Relaxed surfaces of DySb (Fm-3m)

Miller indices refer to the conventional cell with roughly a = 6.2 Å. A slab's termination, or an adsorbate's site, needn't be the most stable one. Unless it was free, the lattice is the bulk crystal's, which may come from another functional.

A (100) slab (5 Dy and 5 Sb atoms), relaxed in r2SCAN:
10
Lattice="4.3737 0 0 0 4.3737 0 0 0 27.7106" pbc="T T F"
Sb 0 0 7.566
Dy 2.187 2.187 7.794
Dy 0 0 10.739
Sb 2.187 2.187 10.785
Sb 0 0 13.855
Dy 2.187 2.187 13.855
Sb 2.187 2.187 16.926
Dy 0 0 16.972
Dy 2.187 2.187 19.917
Sb 0 0 20.144
